Sb4TeSe3I4 (P3m1)

This crystal was modelled from SbTeBr (P3m1; itself a constructed crystal) by replacing 75% of the Te by Se in an ordered pattern, then replacing Br by I.

VASP relaxed the cell in HSE06+D3, with PBE PAW potentials (Se, Sb_GW, Te_GW, I_GW), a 370 eV cutoff, Gaussian smearing of 0.02 eV, 25% exact exchange screened at 0.2 1/Å, and energies, forces and stresses corrected to twice the k-points along each axis by r2SCAN's change. That geometry also served for LDA+SOC (VASP). A copy was also relaxed with r2SCAN+D3(BJ) (our DFT code).

Computing times, on virtual CPUs of a shared AMD EPYC server
Method | k-points | One run
HSE06+D3 (VASP) | 3×3×3 | not given
r2SCAN+D3(BJ) (our DFT code) | 4×4×4 | 77 s on 1 CPU
LDA+SOC (VASP) | 4×4×4 | not given
TM (VASP) | 4×4×4 | not given
r2SCAN+D4 (VASP) | 4×4×4 | not given
TPSSh (VASP) | 2×2×2 | not given
One run is the wall time to compute the 12-atom cell from scratch, at fixed geometry with those k-points, plus any analysis of its bands, orbitals and charges, which differs between methods. Semilocal runs correct the energies, forces and stresses of HSE06+D3 (VASP) for a coarse k-mesh, and a single run's time leaves them out.

The formation energy's elemental references include the I2 molecule. HSE06+D3 (VASP): In tests on layered crystals, this functional mostly had a layer's own lattice within 1%, but put the layers 2 to 3% too far apart. The HSE06+D3 k-mesh is coarse, which can put its gap about 0.05 eV off.

Property | HSE06+D3 | r2SCAN+D3(BJ) | LDA+SOC
Band gap (eV) | 1.53 | 1.28 | 0.72
Formation energy (eV/atom) | n/a | −0.423 | n/a
Volume per atom (Å³) | 34.17 | 33.91 | n/a
Harmonic-mean electron mass (m_e) | 0.854 | 1.466 | n/a

r2SCAN+D4 in the program VASP disagrees on the harmonic-mean electron mass, giving 2.819 m_e. The machine-learned potential PET-OMAD-S+D3(BJ) disagrees on the volume per atom, giving 30.42 Å³.

At 0 K, rVV10 in our DFT code finds no imaginary vibration at the zone centre.

The crystal is trigonal (P3m1). Its primitive cell in extended XYZ format, in Å:
12
Lattice="0 0 6.894 8.2871 0 0 -4.1435 7.1768 0" pbc="T T T"
I 2.072 1.196 4.926
I -0.035 4.765 4.991
I 6.215 1.236 4.991
I 4.178 4.765 4.991
Sb 0.048 0.028 0.171
Sb -2.072 3.588 0.106
Sb 4.095 0.028 0.171
Sb 2.072 3.533 0.171
Se 0.027 2.376 1.592
Se -2.072 6.012 1.592
Se 4.116 2.376 1.592
Te 2.072 5.981 1.854